Relaxed structures: CsIrS2

One point defect at a time was put into CsIrS2: S vacancy; Cs vacancy; Cu interstitial. The perfect cell has 32 atoms. Its lattice was held, and the atoms relaxed.

A neutral S vacancy in CsIrS2 (P63/mmc), 32-atom cell, relaxed in r2SCAN:
{"group": "P3m1", "cell": {"a": 7.522, "c": 14.6}, "sites": [["Cs", "1a", 0, 0, 0.2484], ["Cs", "1c", "2/3", "1/3", 0.75], ["Cs", "3d", 0.0006, 0.5003, 0.2536], ["Cs", "3d", 0.1645, 0.329, 0.7466], ["Ir", "1b", "1/3", "2/3", 0.4998], ["Ir", "1b", "1/3", "2/3", 0.9991], ["Ir", "3d", 0.3333, 0.1667, 0.9991], ["Ir", "3d", 0.3336, 0.1668, 0.4986], ["S", "1a", 0, 0, 0.9248], ["S", "1c", "2/3", "1/3", 0.074], ["S", "1c", "2/3", "1/3", 0.4307], ["S", "3d", 0.0007, 0.5003, 0.9244], ["S", "3d", 0.0015, 0.5008, 0.5752], ["S", "3d", 0.1633, 0.3266, 0.4285], ["S", "3d", 0.167, 0.334, 0.0738]]}

A neutral S vacancy in CsIrS2 (P63/mmc), 32-atom cell, relaxed in PBEsol:
{"group": "P3m1", "cell": {"a": 7.498, "c": 14.142}, "sites": [["Cs", "1a", 0, 0, 0.2489], ["Cs", "1c", "2/3", "1/3", 0.7496], ["Cs", "3d", 0.0008, 0.5004, 0.2533], ["Cs", "3d", 0.1643, 0.3287, 0.7473], ["Ir", "1b", "1/3", "2/3", 0.4996], ["Ir", "1b", "1/3", "2/3", 0.999], ["Ir", "3d", 0.3333, 0.1667, 0.999], ["Ir", "3d", 0.3337, 0.1668, 0.4986], ["S", "1a", 0, 0, 0.9251], ["S", "1c", "2/3", "1/3", 0.0737], ["S", "1c", "2/3", "1/3", 0.4307], ["S", "3d", 0.0004, 0.5002, 0.9247], ["S", "3d", 0.0015, 0.5008, 0.5749], ["S", "3d", 0.1635, 0.3271, 0.4284], ["S", "3d", 0.167, 0.334, 0.0735]]}

A neutral S vacancy in CsIrS2 (P63/mmc), 32-atom cell, relaxed in r2SCAN+D3(BJ):
{"group": "P3m1", "cell": {"a": 7.491, "c": 14.483}, "sites": [["Cs", "1a", 0, 0, 0.2486], ["Cs", "1c", "2/3", "1/3", 0.7502], ["Cs", "3d", 0.0005, 0.5003, 0.2534], ["Cs", "3d", 0.1641, 0.3282, 0.7463], ["Ir", "1b", "1/3", "2/3", 0.4997], ["Ir", "1b", "1/3", "2/3", 0.9992], ["Ir", "3d", 0.3328, 0.1664, 0.4988], ["Ir", "3d", 0.3333, 0.1666, 0.9991], ["S", "1a", 0, 0, 0.9242], ["S", "1c", "2/3", "1/3", 0.0746], ["S", "1c", "2/3", "1/3", 0.4304], ["S", "3d", 0.0009, 0.5004, 0.9238], ["S", "3d", 0.0016, 0.5008, 0.5758], ["S", "3d", 0.1633, 0.3267, 0.4279], ["S", "3d", 0.167, 0.334, 0.0745]]}

A neutral Cs vacancy in CsIrS2 (P63/mmc), 32-atom cell, relaxed in r2SCAN:
{"group": "P-6m2", "cell": {"a": 7.522, "c": 14.6}, "sites": [["Cs", "1f", "2/3", "1/3", 0.5], ["Cs", "3j", 0.5, 0.0001, 0], ["Cs", "3k", 0.1667, 0.3333, 0.5], ["Ir", "2h", "1/3", "2/3", 0.2512], ["Ir", "6n", 0.3329, 0.1664, 0.2528], ["S", "2g", 0, 0, 0.3259], ["S", "2i", "2/3", "1/3", 0.1787], ["S", "6n", 0.0014, 0.5007, 0.3256], ["S", "6n", 0.165, 0.3299, 0.177]]}

A neutral Cs vacancy in CsIrS2 (P63/mmc), 32-atom cell, relaxed in PBEsol:
{"group": "P-6m2", "cell": {"a": 7.498, "c": 14.142}, "sites": [["Cs", "1f", "2/3", "1/3", 0.5], ["Cs", "3j", 0.0001, 0.5, 0], ["Cs", "3k", 0.1667, 0.3333, 0.5], ["Ir", "2h", "1/3", "2/3", 0.2512], ["Ir", "6n", 0.3331, 0.1665, 0.2528], ["S", "2g", 0, 0, 0.3257], ["S", "2i", "2/3", "1/3", 0.1787], ["S", "6n", 0.0014, 0.5007, 0.3254], ["S", "6n", 0.165, 0.3301, 0.1769]]}

A neutral Cs vacancy in CsIrS2 (P63/mmc), 32-atom cell, relaxed in r2SCAN+D3(BJ):
{"group": "P-6m2", "cell": {"a": 7.491, "c": 14.483}, "sites": [["Cs", "1f", "2/3", "1/3", 0.5], ["Cs", "3j", 0.5001, 0.0002, 0], ["Cs", "3k", 0.1667, 0.3333, 0.5], ["Ir", "2h", "1/3", "2/3", 0.2506], ["Ir", "6n", 0.3329, 0.1664, 0.2525], ["S", "2g", 0, 0, 0.3263], ["S", "2i", "2/3", "1/3", 0.1778], ["S", "6n", 0.0016, 0.5008, 0.3259], ["S", "6n", 0.1646, 0.3293, 0.1759]]}

A neutral Cu interstitial in CsIrS2 (P63/mmc), 32-atom cell, relaxed in r2SCAN:
{"group": "P3m1", "cell": {"a": 7.522, "c": 14.6}, "sites": [["Cs", "1a", 0, 0, 0.7558], ["Cs", "1b", "1/3", "2/3", 0.2117], ["Cs", "3d", 0.3323, 0.1661, 0.2591], ["Cs", "3d", 0.5008, 0.0015, 0.7567], ["Cu", "1b", "1/3", "2/3", 0.4052], ["Ir", "1c", "2/3", "1/3", 0.5166], ["Ir", "1c", "2/3", "1/3", 0.9964], ["Ir", "3d", 0.164, 0.3279, 0.5126], ["Ir", "3d", 0.1661, 0.3323, 0.0025], ["S", "1a", 0, 0, 0.0782], ["S", "1a", 0, 0, 0.4377], ["S", "1b", "1/3", "2/3", 0.5883], ["S", "1b", "1/3", "2/3", 0.9292], ["S", "3d", 0.3286, 0.1643, 0.9273], ["S", "3d", 0.3289, 0.1645, 0.5863], ["S", "3d", 0.5032, 0.0064, 0.4338], ["S", "3d", 0.5054, 0.0109, 0.0734]]}

A neutral Cu interstitial in CsIrS2 (P63/mmc), 32-atom cell, relaxed in PBEsol:
{"group": "P3m1", "cell": {"a": 7.498, "c": 14.142}, "sites": [["Cs", "1a", 0, 0, 0.756], ["Cs", "1b", "1/3", "2/3", 0.2109], ["Cs", "3d", 0.3321, 0.166, 0.2586], ["Cs", "3d", 0.5008, 0.0016, 0.7568], ["Cu", "1b", "1/3", "2/3", 0.4049], ["Ir", "1c", "2/3", "1/3", 0.5161], ["Ir", "1c", "2/3", "1/3", 0.9961], ["Ir", "3d", 0.1643, 0.3285, 0.5128], ["Ir", "3d", 0.1662, 0.3324, 0.0024], ["S", "1a", 0, 0, 0.0778], ["S", "1a", 0, 0, 0.4377], ["S", "1b", "1/3", "2/3", 0.5887], ["S", "1b", "1/3", "2/3", 0.9292], ["S", "3d", 0.3288, 0.1644, 0.9272], ["S", "3d", 0.3293, 0.1646, 0.5866], ["S", "3d", 0.5037, 0.0073, 0.4348], ["S", "3d", 0.505, 0.0101, 0.073]]}

A neutral Cu interstitial in CsIrS2 (P63/mmc), 32-atom cell, relaxed in r2SCAN+D3(BJ):
{"group": "P3m1", "cell": {"a": 7.491, "c": 14.483}, "sites": [["Cs", "1a", 0, 0, 0.756], ["Cs", "1b", "1/3", "2/3", 0.213], ["Cs", "3d", 0.3321, 0.1661, 0.2585], ["Cs", "3d", 0.5008, 0.0015, 0.7567], ["Cu", "1b", "1/3", "2/3", 0.4053], ["Ir", "1c", "2/3", "1/3", 0.5167], ["Ir", "1c", "2/3", "1/3", 0.9966], ["Ir", "3d", 0.1639, 0.3279, 0.5125], ["Ir", "3d", 0.1662, 0.3323, 0.0027], ["S", "1a", 0, 0, 0.0789], ["S", "1a", 0, 0, 0.4368], ["S", "1b", "1/3", "2/3", 0.5887], ["S", "1b", "1/3", "2/3", 0.9288], ["S", "3d", 0.3287, 0.1643, 0.9268], ["S", "3d", 0.329, 0.1645, 0.5868], ["S", "3d", 0.5036, 0.0072, 0.4329], ["S", "3d", 0.5053, 0.0106, 0.0742]]}
